Relaxed structures from a DFT study of Ti(CH3)Cl3 adsorbed on Si/Ti-terminated C54-TiSi2(131) (axes a < b < c)

They can include metastable forms and reference structures, such as a clean host or a free molecule. Learned potentials proposed many of the starting structures, and made any amorphous part.

A slab (CCl3H3Si48Ti25), relaxed in rev-vdW-DF2 with the first 36 atoms held:
80
Lattice="11.2998 0 0 -0.3276 9.7828 0 0 0 25" pbc="T T F"
Ti 2.534 0.134 6.02
Si -0.004 1.211 6
Si 8.731 2.317 6.04
Ti 6.192 3.394 6.02
Si 3.653 4.472 6
Si 1.088 5.578 6.04
Ti 9.849 6.655 6.02
Si 7.311 7.733 6
Si 4.746 8.839 6.04
Si 6.667 0.95 6.575
Si 4.103 2.057 6.615
Ti 1.564 3.134 6.596
Si 10.325 4.211 6.575
Si 7.76 5.317 6.615
Ti 5.221 6.395 6.596
Si 2.682 7.472 6.575
Si 0.117 8.578 6.615
Ti 8.879 9.656 6.596
Si 4.083 0.167 8.302
Si 1.518 1.274 8.342
Ti 10.279 2.351 8.322
Si 7.74 3.428 8.302
Si 5.175 4.535 8.342
Ti 2.636 5.612 8.322
Si 0.098 6.689 8.302
Si 8.832 7.796 8.342
Ti 6.294 8.873 8.322
Si 8.189 1.013 8.918
Ti 5.651 2.09 8.898
Si 3.112 3.168 8.878
Si 0.547 4.274 8.918
Ti 9.308 5.351 8.898
Si 6.769 6.428 8.878
Si 4.204 7.535 8.918
Ti 1.666 8.612 8.898
Si 10.427 9.69 8.878
Si 0.523 2.398 10.625
Ti 6.723 4.563 10.631
Si 4.176 5.671 10.601
Si 7.827 8.91 10.647
Si 5.609 0.242 10.698
Ti 3.049 1.328 10.692
Si 9.259 3.508 10.678
Si 1.592 6.791 10.69
Ti 10.37 7.856 10.668
Ti 9.745 1.039 11.178
Si 7.222 2.123 11.202
Si 4.621 3.294 11.246
Ti 2.088 4.329 11.17
Si 10.88 5.414 11.167
Si 8.278 6.498 11.235
Si 3.203 8.655 11.186
Si 0.95 0.005 11.294
Ti 5.737 7.563 11.308
Si 4.632 1.386 12.805
Si 1.935 2.522 12.944
Ti 10.787 3.562 12.875
Si 8.321 4.544 12.93
Si 5.644 5.592 12.869
Ti 3.159 6.762 12.892
Si 0.706 7.842 12.941
Ti 7.139 0.261 13.023
Si 9.332 9.001 12.951
Si 8.777 2.132 13.45
Si 3.536 4.286 13.439
Ti 9.877 6.522 13.434
Si 7.422 7.435 13.363
Ti 2.53 0.104 13.537
Si 11.217 1.091 13.479
Ti 6.202 3.222 13.536
Si 1.083 5.402 13.502
Si 4.685 8.629 13.476
H 3.538 6.76 15.015
C 4.367 7.529 15.081
Ti 5.09 0.773 15.169
H 5.278 6.976 15.364
Cl 6.896 9.75 15.645
Cl 2.835 0.51 15.908
Cl 5.743 2.963 15.883
H 4.04 8.129 15.947

A slab (CCl3H3Si48Ti25), relaxed in rev-vdW-DF2 with the first 36 atoms held:
80
Lattice="11.2998 0 0 -0.3276 9.7828 0 0 0 25" pbc="T T F"
Ti 2.534 0.134 6.02
Si -0.004 1.211 6
Si 8.731 2.317 6.04
Ti 6.192 3.394 6.02
Si 3.653 4.472 6
Si 1.088 5.578 6.04
Ti 9.849 6.655 6.02
Si 7.311 7.733 6
Si 4.746 8.839 6.04
Si 6.667 0.95 6.575
Si 4.103 2.057 6.615
Ti 1.564 3.134 6.596
Si 10.325 4.211 6.575
Si 7.76 5.317 6.615
Ti 5.221 6.395 6.596
Si 2.682 7.472 6.575
Si 0.117 8.578 6.615
Ti 8.879 9.656 6.596
Si 4.083 0.167 8.302
Si 1.518 1.274 8.342
Ti 10.279 2.351 8.322
Si 7.74 3.428 8.302
Si 5.175 4.535 8.342
Ti 2.636 5.612 8.322
Si 0.098 6.689 8.302
Si 8.832 7.796 8.342
Ti 6.294 8.873 8.322
Si 8.189 1.013 8.918
Ti 5.651 2.09 8.898
Si 3.112 3.168 8.878
Si 0.547 4.274 8.918
Ti 9.308 5.351 8.898
Si 6.769 6.428 8.878
Si 4.204 7.535 8.918
Ti 1.666 8.612 8.898
Si 10.427 9.69 8.878
Ti 3.065 1.317 10.641
Si 0.519 2.365 10.617
Si 4.177 5.644 10.613
Si 7.83 8.933 10.622
Si 5.584 0.252 10.679
Si 9.237 3.528 10.684
Ti 6.7 4.598 10.678
Si 1.625 6.756 10.658
Ti 10.359 7.864 10.722
Si 7.202 2.142 11.15
Ti 2.096 4.282 11.174
Si 10.874 5.4 11.172
Ti 5.743 7.566 11.192
Si 3.242 8.656 11.193
Ti 9.738 1.06 11.332
Si 4.602 3.257 11.274
Si 8.259 6.533 11.258
Si 0.681 9.748 11.263
Ti 7.108 0.249 12.878
Si 4.666 1.26 12.875
Si 2.052 2.417 12.909
Ti 10.78 3.517 12.895
Ti 3.155 6.782 12.863
Si 0.701 7.816 12.927
Si 8.292 4.635 12.963
Si 5.627 5.749 12.977
Si 9.33 8.99 13.111
Si 8.499 2.242 13.341
Ti 6.147 3.284 13.445
Si 1.156 5.337 13.415
Si 3.6 4.314 13.483
Ti 9.899 6.546 13.508
Si 7.232 7.579 13.472
Si 4.774 8.588 13.525
Si 0.036 1.095 13.642
Ti 2.214 9.739 13.576
H 10.861 3.518 14.922
C 10.942 2.399 15.096
Ti -0.278 8.771 15.283
H 10.049 2.108 15.66
H 0.518 2.332 15.764
Cl 10.317 6.563 15.851
Cl 1.907 9.425 15.957
Cl 9.601 9.634 16.792

A slab (CCl3H3Si48Ti25), relaxed in rev-vdW-DF2 with the first 36 atoms held:
80
Lattice="11.2998 0 0 -0.3276 9.7828 0 0 0 25" pbc="T T F"
Ti 2.534 0.134 6.02
Si -0.004 1.211 6
Si 8.731 2.317 6.04
Ti 6.192 3.394 6.02
Si 3.653 4.472 6
Si 1.088 5.578 6.04
Ti 9.849 6.655 6.02
Si 7.311 7.733 6
Si 4.746 8.839 6.04
Si 6.667 0.95 6.575
Si 4.103 2.057 6.615
Ti 1.564 3.134 6.596
Si 10.325 4.211 6.575
Si 7.76 5.317 6.615
Ti 5.221 6.395 6.596
Si 2.682 7.472 6.575
Si 0.117 8.578 6.615
Ti 8.879 9.656 6.596
Si 4.083 0.167 8.302
Si 1.518 1.274 8.342
Ti 10.279 2.351 8.322
Si 7.74 3.428 8.302
Si 5.175 4.535 8.342
Ti 2.636 5.612 8.322
Si 0.098 6.689 8.302
Si 8.832 7.796 8.342
Ti 6.294 8.873 8.322
Si 8.189 1.013 8.918
Ti 5.651 2.09 8.898
Si 3.112 3.168 8.878
Si 0.547 4.274 8.918
Ti 9.308 5.351 8.898
Si 6.769 6.428 8.878
Si 4.204 7.535 8.918
Ti 1.666 8.612 8.898
Si 10.427 9.69 8.878
Si 4.178 5.659 10.621
Si 7.826 8.905 10.615
Si 5.579 0.268 10.694
Ti 3.038 1.34 10.69
Si 0.514 2.391 10.652
Si 9.29 3.492 10.662
Ti 6.703 4.595 10.67
Si 1.605 6.777 10.688
Ti 10.372 7.841 10.665
Ti 2.11 4.3 11.146
Ti 9.738 1.016 11.174
Si 7.232 2.147 11.195
Si 10.886 5.384 11.224
Ti 5.742 7.566 11.219
Si 3.233 8.678 11.179
Si 4.615 3.263 11.267
Si 8.284 6.522 11.267
Si 0.612 9.78 11.289
Si 8.261 4.581 12.806
Ti 7.116 0.267 12.876
Si 4.671 1.319 12.932
Ti 3.145 6.813 12.883
Si 0.668 7.793 12.884
Si 1.95 2.523 12.995
Ti 10.743 3.579 13.021
Si 5.661 5.747 13.026
Si 9.28 8.985 12.979
Ti 2.519 0.026 13.45
Si 3.606 4.32 13.442
Si 11.239 1.037 13.476
Si 8.746 2.043 13.451
Si 1.229 5.293 13.473
Si 7.244 7.615 13.478
Si 4.69 8.689 13.499
Ti 6.222 3.318 13.555
Ti 9.851 6.457 13.673
Ti 7.549 5.725 15.224
Cl 9.887 4.527 15.34
H 10.228 7.444 15.554
C 9.149 7.253 15.791
Cl 6.594 3.544 15.872
H 8.685 8.237 15.931
Cl 6.101 6.797 16.576
H 9.196 6.739 16.772

A slab (CCl3H3Si48Ti25), relaxed in rev-vdW-DF2 with the first 36 atoms held:
80
Lattice="11.2998 0 0 -0.3276 9.7828 0 0 0 25" pbc="T T F"
Ti 2.534 0.134 6.02
Si -0.004 1.211 6
Si 8.731 2.317 6.04
Ti 6.192 3.394 6.02
Si 3.653 4.472 6
Si 1.088 5.578 6.04
Ti 9.849 6.655 6.02
Si 7.311 7.733 6
Si 4.746 8.839 6.04
Si 6.667 0.95 6.575
Si 4.103 2.057 6.615
Ti 1.564 3.134 6.596
Si 10.325 4.211 6.575
Si 7.76 5.317 6.615
Ti 5.221 6.395 6.596
Si 2.682 7.472 6.575
Si 0.117 8.578 6.615
Ti 8.879 9.656 6.596
Si 4.083 0.167 8.302
Si 1.518 1.274 8.342
Ti 10.279 2.351 8.322
Si 7.74 3.428 8.302
Si 5.175 4.535 8.342
Ti 2.636 5.612 8.322
Si 0.098 6.689 8.302
Si 8.832 7.796 8.342
Ti 6.294 8.873 8.322
Si 8.189 1.013 8.918
Ti 5.651 2.09 8.898
Si 3.112 3.168 8.878
Si 0.547 4.274 8.918
Ti 9.308 5.351 8.898
Si 6.769 6.428 8.878
Si 4.204 7.535 8.918
Ti 1.666 8.612 8.898
Si 10.427 9.69 8.878
Si 0.513 2.388 10.647
Si 4.181 5.659 10.625
Ti 10.381 7.824 10.631
Si 7.833 8.932 10.601
Si 5.578 0.27 10.691
Ti 3.055 1.334 10.668
Si 9.267 3.503 10.698
Ti 6.706 4.588 10.691
Si 1.617 6.769 10.678
Si 7.188 2.134 11.186
Ti 2.103 4.3 11.178
Si 10.88 5.384 11.202
Si 8.278 6.555 11.246
Ti 5.746 7.59 11.171
Si 3.238 8.675 11.167
Si 0.636 9.759 11.235
Ti 9.723 1.041 11.309
Si 4.608 3.266 11.294
Si 8.29 4.647 12.805
Ti 7.144 0.24 12.892
Si 4.691 1.32 12.941
Si 5.593 5.783 12.944
Ti 3.145 6.823 12.875
Si 0.679 7.804 12.931
Si 9.301 8.853 12.869
Si 2.017 2.479 12.951
Ti 10.796 3.522 13.023
Ti 2.562 0 13.434
Si 0.107 0.913 13.363
Si 7.193 7.547 13.44
Si 8.67 2.105 13.478
Ti 6.189 3.364 13.536
Si 3.576 4.352 13.479
Si 1.135 5.393 13.45
Ti 9.86 6.483 13.535
Si 4.74 8.664 13.502
H 7.524 0.235 15.015
C 8.353 1.003 15.081
Ti 8.747 4.035 15.169
H 9.263 0.45 15.363
Cl 10.88 3.226 15.646
H 8.026 1.603 15.948
Cl 6.493 3.769 15.907
Cl 9.402 6.224 15.883

A slab (CCl3H3Si48Ti25), relaxed in rev-vdW-DF2 with the first 36 atoms held:
80
Lattice="11.2998 0 0 -0.3276 9.7828 0 0 0 25" pbc="T T F"
Ti 2.534 0.134 6.02
Si -0.004 1.211 6
Si 8.731 2.317 6.04
Ti 6.192 3.394 6.02
Si 3.653 4.472 6
Si 1.088 5.578 6.04
Ti 9.849 6.655 6.02
Si 7.311 7.733 6
Si 4.746 8.839 6.04
Si 6.667 0.95 6.575
Si 4.103 2.057 6.615
Ti 1.564 3.134 6.596
Si 10.325 4.211 6.575
Si 7.76 5.317 6.615
Ti 5.221 6.395 6.596
Si 2.682 7.472 6.575
Si 0.117 8.578 6.615
Ti 8.879 9.656 6.596
Si 4.083 0.167 8.302
Si 1.518 1.274 8.342
Ti 10.279 2.351 8.322
Si 7.74 3.428 8.302
Si 5.175 4.535 8.342
Ti 2.636 5.612 8.322
Si 0.098 6.689 8.302
Si 8.832 7.796 8.342
Ti 6.294 8.873 8.322
Si 8.189 1.013 8.918
Ti 5.651 2.09 8.898
Si 3.112 3.168 8.878
Si 0.547 4.274 8.918
Ti 9.308 5.351 8.898
Si 6.769 6.428 8.878
Si 4.204 7.535 8.918
Ti 1.666 8.612 8.898
Si 10.427 9.69 8.878
Si 0.512 2.381 10.619
Si 7.835 8.921 10.622
Si 5.592 0.254 10.685
Ti 3.057 1.316 10.667
Si 9.237 3.529 10.694
Ti 6.696 4.601 10.69
Si 4.167 5.654 10.651
Si 1.643 6.755 10.667
Ti 10.36 7.857 10.671
Ti 5.769 7.559 11.143
Ti 9.728 1.044 11.22
Si 7.216 2.158 11.176
Ti 2.092 4.277 11.182
Si 10.889 5.409 11.193
Si 3.244 8.643 11.222
Si 4.595 3.263 11.285
Si 8.273 6.525 11.267
Si 0.644 9.779 11.257
Si 0.616 7.864 12.823
Ti 7.128 0.295 12.881
Si 4.659 1.287 12.873
Ti 10.773 3.527 12.876
Si 8.33 4.579 12.933
Si 1.954 2.442 12.973
Si 5.606 5.782 12.988
Ti 3.101 6.838 13.027
Si 9.309 9.005 13.015
Ti 6.177 3.291 13.448
Si 1.085 5.325 13.444
Si 7.254 7.583 13.445
Si 4.88 8.566 13.446
Si 11.18 1.087 13.511
Si 8.673 2.169 13.502
Si 3.591 4.29 13.47
Ti 9.874 6.58 13.542
Ti 2.261 9.711 13.663
Cl 2.284 7.748 15.334
Ti -0.122 8.956 15.262
Cl 1.861 0.843 15.905
Cl 10.162 6.85 15.888
H 8.734 9.614 16.257
C 10.092 0.174 16.442
H 10.119 1.27 16.48
H 10.101 9.555 17.424
